Relaxed point defects in Li2Ni23O24 (R-3m)

Each is one defect in a periodic cell, named by the atoms that it adds and removes. Nearby atoms may have rearranged, and its site needn't be the most stable one. Unless it was free, the lattice is the bulk crystal's, which may come from another functional.

One Ni vacancy (Li18Ni206O216, net moment 14 μB), relaxed in r2SCAN+U:
440
Lattice="4.4557 7.7174 0 4.4557 -7.7174 0 -1.4852 -0.8575 -58.0548" pbc="T T T"
Ni 1.489 -6 -58.048
Ni 0.004 -3.428 -58.048
Ni 2.974 -3.428 -58.048
Ni -1.482 -0.855 -58.048
Ni 1.489 -0.855 -58.048
Ni 4.459 -0.855 -58.048
Ni 0.004 1.717 -58.048
Ni 2.974 1.717 -58.048
Ni 1.489 4.29 -58.048
O 2.974 -6.858 -56.844
O 1.489 -4.285 -56.844
O 4.459 -4.285 -56.844
O 0.004 -1.713 -56.844
O 2.974 -1.713 -56.844
O 5.945 -1.713 -56.844
O 1.489 0.86 -56.844
O 4.459 0.86 -56.844
O 2.974 3.432 -56.844
Ni 2.974 -5.143 -55.642
Ni 1.489 -2.57 -55.642
Ni 4.459 -2.57 -55.642
Ni 0.004 0.002 -55.642
Ni 2.974 0.002 -55.642
Ni 5.945 0.002 -55.642
Ni 1.489 2.575 -55.642
Ni 4.459 2.575 -55.642
Ni 2.974 5.147 -55.642
O 4.459 -6 -54.439
O 2.974 -3.428 -54.439
O 5.945 -3.428 -54.439
O 1.489 -0.855 -54.439
O 4.459 -0.855 -54.439
O 7.43 -0.855 -54.439
O 2.974 1.717 -54.439
O 5.945 1.717 -54.439
O 4.459 4.29 -54.439
Ni 2.974 -6.858 -53.237
Ni 1.489 -4.285 -53.237
Ni 4.46 -4.285 -53.237
Ni 0.004 -1.713 -53.237
Ni 2.974 -1.713 -53.237
Ni 5.945 -1.713 -53.237
Ni 1.489 0.86 -53.237
Ni 4.46 0.86 -53.237
Ni 2.974 3.432 -53.237
O 2.974 -5.143 -52.034
O 1.489 -2.57 -52.034
O 4.46 -2.57 -52.034
O 0.004 0.002 -52.034
O 2.974 0.002 -52.034
O 5.945 0.002 -52.034
O 1.489 2.575 -52.034
O 4.46 2.575 -52.034
O 2.974 5.147 -52.034
Ni 4.46 -6 -50.832
Ni 2.974 -3.428 -50.832
Ni 5.945 -3.428 -50.832
Ni 1.489 -0.855 -50.832
Ni 4.46 -0.855 -50.832
Ni 7.43 -0.855 -50.832
Ni 2.974 1.717 -50.832
Ni 5.945 1.717 -50.832
Ni 4.46 4.29 -50.832
O 2.975 -6.858 -49.628
O 1.489 -4.285 -49.628
O 4.46 -4.285 -49.628
O 0.004 -1.713 -49.628
O 2.975 -1.713 -49.628
O 5.945 -1.713 -49.628
O 1.489 0.86 -49.628
O 4.46 0.86 -49.628
O 2.975 3.432 -49.628
Ni 2.975 -5.143 -48.427
Ni 1.489 -2.57 -48.427
Ni 4.46 -2.57 -48.427
Ni 0.004 0.002 -48.427
Ni 2.975 0.002 -48.427
Ni 5.945 0.002 -48.427
Ni 1.489 2.575 -48.427
Ni 4.46 2.575 -48.427
Ni 2.975 5.147 -48.427
O 4.46 -6 -47.223
O 2.975 -3.428 -47.223
O 5.945 -3.428 -47.223
O 1.489 -0.855 -47.223
O 4.46 -0.855 -47.223
O 7.43 -0.855 -47.223
O 2.975 1.717 -47.223
O 5.945 1.717 -47.223
O 4.46 4.29 -47.223
Ni 2.975 -6.857 -46.022
Ni 1.49 -4.285 -46.022
Ni 4.46 -4.285 -46.022
Ni 0.004 -1.713 -46.022
Ni 2.975 -1.713 -46.022
Ni 5.945 -1.713 -46.022
Ni 1.49 0.86 -46.022
Ni 4.46 0.86 -46.022
Ni 2.975 3.432 -46.022
O 2.975 -5.142 -44.818
O 1.49 -2.57 -44.818
O 4.46 -2.57 -44.818
O 0.004 0.003 -44.818
O 2.975 0.003 -44.818
O 5.945 0.003 -44.818
O 1.49 2.575 -44.818
O 4.46 2.575 -44.818
O 2.975 5.147 -44.818
Ni 4.46 -6 -43.617
Ni 2.975 -3.427 -43.617
Ni 5.945 -3.427 -43.617
Ni 1.49 -0.855 -43.617
Ni 4.46 -0.855 -43.617
Ni 7.431 -0.855 -43.617
Ni 2.975 1.718 -43.617
Ni 5.945 1.718 -43.617
Ni 4.46 4.29 -43.617
O 2.975 -6.857 -42.413
O 1.49 -4.285 -42.413
O 4.46 -4.285 -42.413
O 0.004 -1.712 -42.413
O 2.975 -1.712 -42.413
O 5.946 -1.712 -42.413
O 1.49 0.86 -42.413
O 4.46 0.86 -42.413
O 2.975 3.433 -42.413
Ni 2.975 -5.142 -41.212
Ni 1.49 -2.57 -41.212
Ni 4.46 -2.57 -41.212
Ni 0.005 0.003 -41.212
Ni 2.975 0.003 -41.212
Ni 5.946 0.003 -41.212
Ni 1.49 2.575 -41.212
Ni 4.46 2.575 -41.211
Ni 2.975 5.148 -41.212
O 4.46 -6 -40.008
O 2.975 -3.427 -40.009
O 5.946 -3.427 -40.008
O 1.489 -0.855 -40.008
O 4.46 -0.855 -40.008
O 7.431 -0.855 -40.008
O 2.975 1.718 -40.008
O 5.946 1.717 -40.008
O 4.46 4.291 -40.008
Ni 2.975 -6.858 -38.806
Ni 1.49 -4.285 -38.807
Ni 4.461 -4.284 -38.807
Ni 0.004 -1.712 -38.806
Ni 2.976 -1.712 -38.807
Ni 5.946 -1.712 -38.806
Ni 1.49 0.86 -38.806
Ni 4.461 0.86 -38.807
Ni 2.975 3.433 -38.807
O 2.976 -5.141 -37.604
O 1.492 -2.57 -37.604
O 4.461 -2.57 -37.602
O 0.005 0.003 -37.601
O 2.975 0.001 -37.603
O 5.945 0.001 -37.603
O 1.488 2.576 -37.603
O 4.462 2.576 -37.606
O 2.974 5.148 -37.603
Ni 4.458 -6 -36.402
Ni 2.976 -3.427 -36.401
Ni 5.947 -3.425 -36.4
Ni 1.488 -0.856 -36.402
Ni 4.463 -0.854 -36.4
Ni 7.43 -0.855 -36.395
Ni 2.977 1.719 -36.406
Ni 5.945 1.716 -36.402
Ni 4.459 4.291 -36.402
O 2.971 -6.851 -35.208
O 1.494 -4.283 -35.201
O 4.459 -4.278 -35.199
O 0.008 -1.72 -35.208
O 2.98 -1.717 -35.199
O 5.939 -1.716 -35.195
O 1.499 0.865 -35.19
O 4.454 0.865 -35.199
O 2.976 3.425 -35.199
Ni 2.98 -5.146 -33.998
Ni 1.489 -2.564 -33.998
Ni 4.478 -2.56 -33.973
Ni -0.003 -0.002 -33.992
Ni 2.97 -0.012 -34.015
Ni 5.947 -0.008 -33.974
Ni 1.475 2.578 -34.015
Ni 4.47 2.581 -34.013
Ni 2.967 5.155 -33.974
O 4.461 -5.999 -32.797
O 5.983 -3.5 -32.816
O 2.979 -3.425 -32.819
O 1.491 -0.854 -32.797
O 4.416 -0.786 -32.816
O 7.455 -0.841 -32.837
O 5.923 1.714 -32.797
O 4.446 4.273 -32.797
O 3.049 1.76 -32.665
Ni 2.966 -6.914 -31.566
Ni 1.499 -4.28 -31.61
Ni 4.468 -4.262 -31.594
Ni -0.049 -1.692 -31.566
Ni 2.999 -1.717 -31.594
Li 6 -1.681 -31.61
Ni 1.471 0.849 -31.593
Ni 4.463 0.853 -31.6
Ni 2.97 3.438 -31.6
O 5.83 0.099 -30.516
O 3.001 5 -30.516
O 2.97 -5.149 -30.395
O 1.481 -2.571 -30.395
O 4.423 -2.591 -30.372
O 0.014 0.008 -30.428
O 2.997 0.013 -30.408
O 1.51 2.589 -30.408
O 4.443 2.565 -30.435
Li 5.923 -3.382 -29.776
Li 4.489 -0.897 -29.776
Li 4.458 -6.003 -29.744
Li 2.958 -3.437 -29.734
Li 1.486 -0.855 -29.744
Li 2.969 1.714 -29.723
Li 5.943 1.746 -29.725
Li 4.484 4.273 -29.725
Li -0.133 -0.077 -28.431
Li 6.056 -0.064 -28.415
Li 2.973 5.277 -28.415
Li 2.981 -5.148 -28.3
Li 1.488 -2.562 -28.3
Li 4.449 -2.576 -28.319
Li 2.989 -0.011 -28.312
Li 1.485 2.594 -28.312
Li 4.453 2.571 -28.277
O 4.457 -6.02 -27.695
O 2.967 -3.432 -27.656
O 5.958 -3.408 -27.69
O 4.483 -0.854 -27.69
O 1.471 -0.847 -27.695
O 2.97 1.714 -27.686
O 5.948 1.698 -27.698
O 4.444 4.302 -27.698
O 7.422 -0.86 -27.52
Ni 4.462 -4.287 -26.459
Ni 2.974 -1.71 -26.459
Ni 4.473 0.846 -26.473
Ni 1.472 0.85 -26.483
Ni 5.941 3.43 -26.456
Ni 2.969 3.45 -26.473
Ni 5.941 -1.715 -26.44
Ni 7.43 0.857 -26.441
Ni 4.457 6.006 -26.441
O 2.973 -5.14 -25.251
O 1.491 -2.572 -25.251
O 2.973 0.001 -25.26
O 1.487 2.575 -25.26
O 4.458 2.574 -25.262
O 4.453 -2.574 -25.248
O 0.012 0.007 -25.226
O 5.934 0.008 -25.224
O 2.974 5.135 -25.224
Ni 2.972 1.716 -24.06
Ni 4.461 -6 -24.046
Ni 2.972 -3.429 -24.046
Ni 5.943 -3.432 -24.045
Ni 1.491 -0.854 -24.046
Ni 4.455 -0.855 -24.045
Ni 7.429 -0.856 -24.043
Ni 5.94 1.718 -24.045
Ni 4.458 4.286 -24.045
O 4.458 -4.286 -22.841
O 2.972 -1.714 -22.841
O 5.942 -1.715 -22.838
O 1.492 0.861 -22.842
O 4.454 0.861 -22.841
O 7.429 0.861 -22.838
O 2.973 3.426 -22.841
O 5.943 3.431 -22.842
O 4.46 6.003 -22.838
Ni 2.973 -5.144 -21.641
Ni 1.488 -2.571 -21.641
Ni 4.458 -2.571 -21.641
Ni 0.003 0.002 -21.642
Ni 2.973 0.003 -21.641
Ni 5.943 0.002 -21.642
Ni 1.489 2.573 -21.641
Ni 4.457 2.573 -21.641
Ni 2.973 5.145 -21.642
O 4.459 -6.001 -20.436
O 2.973 -3.429 -20.436
O 5.944 -3.429 -20.436
O 1.488 -0.856 -20.436
O 4.458 -0.856 -20.436
O 7.429 -0.856 -20.437
O 2.973 1.716 -20.435
O 5.943 1.717 -20.436
O 4.458 4.289 -20.436
Ni 4.458 -4.286 -19.236
Ni 2.973 -1.713 -19.236
Ni 5.944 -1.713 -19.236
Ni 1.488 0.859 -19.235
Ni 4.458 0.859 -19.235
Ni 7.429 0.859 -19.236
Ni 2.973 3.431 -19.235
Ni 5.943 3.431 -19.236
Ni 4.458 6.004 -19.236
O 2.973 -5.144 -18.031
O 1.488 -2.571 -18.031
O 4.458 -2.571 -18.031
O 0.002 0.001 -18.031
O 2.973 0.001 -18.031
O 5.944 0.001 -18.031
O 1.488 2.574 -18.031
O 4.458 2.574 -18.031
O 2.973 5.147 -18.031
Ni 4.458 -6.001 -16.83
Ni 2.973 -3.428 -16.83
Ni 5.944 -3.428 -16.83
Ni 1.488 -0.856 -16.83
Ni 4.458 -0.856 -16.83
Ni 7.429 -0.856 -16.83
Ni 2.973 1.717 -16.83
Ni 5.944 1.717 -16.83
Ni 4.458 4.289 -16.83
O 4.458 -4.286 -15.626
O 2.973 -1.713 -15.626
O 5.944 -1.713 -15.626
O 1.488 0.859 -15.626
O 4.458 0.859 -15.626
O 7.429 0.859 -15.626
O 2.973 3.432 -15.626
O 5.944 3.432 -15.626
O 4.458 6.004 -15.626
Ni 2.973 -5.143 -14.425
Ni 1.488 -2.571 -14.425
Ni 4.458 -2.571 -14.425
Ni 0.003 0.002 -14.425
Ni 2.973 0.002 -14.425
Ni 5.944 0.002 -14.425
Ni 1.488 2.574 -14.425
Ni 4.459 2.574 -14.425
Ni 2.973 5.147 -14.425
O 4.459 -6.001 -13.221
O 2.973 -3.428 -13.221
O 5.944 -3.428 -13.221
O 1.488 -0.856 -13.221
O 4.459 -0.856 -13.221
O 7.429 -0.856 -13.221
O 2.973 1.717 -13.221
O 5.944 1.717 -13.221
O 4.459 4.289 -13.221
Ni 4.459 -4.286 -12.019
Ni 2.973 -1.713 -12.019
Ni 5.944 -1.713 -12.019
Ni 1.488 0.859 -12.019
Ni 4.459 0.859 -12.019
Ni 7.429 0.859 -12.019
Ni 2.973 3.432 -12.019
Ni 5.944 3.432 -12.019
Ni 4.459 6.004 -12.019
O 2.973 -5.143 -10.815
O 1.488 -2.571 -10.815
O 4.459 -2.571 -10.815
O 0.003 0.002 -10.815
O 2.973 0.002 -10.815
O 5.944 0.002 -10.815
O 1.488 2.574 -10.815
O 4.459 2.574 -10.815
O 2.973 5.147 -10.815
Ni 4.459 -6.001 -9.614
Ni 2.974 -3.428 -9.614
Ni 5.944 -3.428 -9.614
Ni 1.488 -0.856 -9.614
Ni 4.459 -0.856 -9.614
Ni 7.429 -0.856 -9.614
Ni 2.974 1.717 -9.614
Ni 5.944 1.717 -9.614
Ni 4.459 4.289 -9.614
O 4.459 -4.286 -8.41
O 2.974 -1.713 -8.41
O 5.944 -1.713 -8.41
O 1.488 0.859 -8.41
O 4.459 0.859 -8.41
O 7.429 0.859 -8.41
O 2.974 3.432 -8.41
O 5.944 3.432 -8.41
O 4.459 6.004 -8.41
Ni 2.974 -5.143 -7.209
Ni 1.488 -2.571 -7.209
Ni 4.459 -2.571 -7.209
Ni 0.003 0.002 -7.209
Ni 2.974 0.002 -7.209
Ni 5.944 0.002 -7.209
Ni 1.488 2.574 -7.209
Ni 4.459 2.574 -7.209
Ni 2.974 5.147 -7.209
O 4.459 -6.001 -6.005
O 2.974 -3.428 -6.005
O 5.944 -3.428 -6.005
O 1.489 -0.856 -6.005
O 4.459 -0.856 -6.005
O 7.429 -0.856 -6.005
O 2.974 1.717 -6.005
O 5.944 1.717 -6.005
O 4.459 4.289 -6.005
Ni 4.459 -4.286 -4.803
Ni 2.974 -1.713 -4.803
Ni 5.944 -1.713 -4.803
Ni 1.489 0.859 -4.803
Ni 4.459 0.859 -4.803
Ni 7.429 0.859 -4.803
Ni 2.974 3.432 -4.803
Ni 5.944 3.432 -4.803
Ni 4.459 6.004 -4.803
O 2.974 -5.143 -3.6
O 1.489 -2.571 -3.6
O 4.459 -2.571 -3.6
O 0.003 0.002 -3.6
O 2.974 0.002 -3.6
O 5.944 0.002 -3.6
O 1.489 2.574 -3.6
O 4.459 2.574 -3.6
O 2.974 5.147 -3.6
Ni 4.459 -6 -2.398
Ni 2.974 -3.428 -2.398
Ni 5.944 -3.428 -2.398
Ni 1.489 -0.855 -2.398
Ni 4.459 -0.855 -2.398
Ni 7.43 -0.856 -2.398
Ni 2.974 1.717 -2.398
Ni 5.944 1.717 -2.398
Ni 4.459 4.289 -2.398
O 4.459 -4.285 -1.194
O 2.974 -1.713 -1.194
O 5.944 -1.713 -1.194
O 1.489 0.86 -1.194
O 4.459 0.86 -1.194
O 7.43 0.86 -1.194
O 2.974 3.432 -1.194
O 5.944 3.432 -1.194
O 4.459 6.005 -1.194
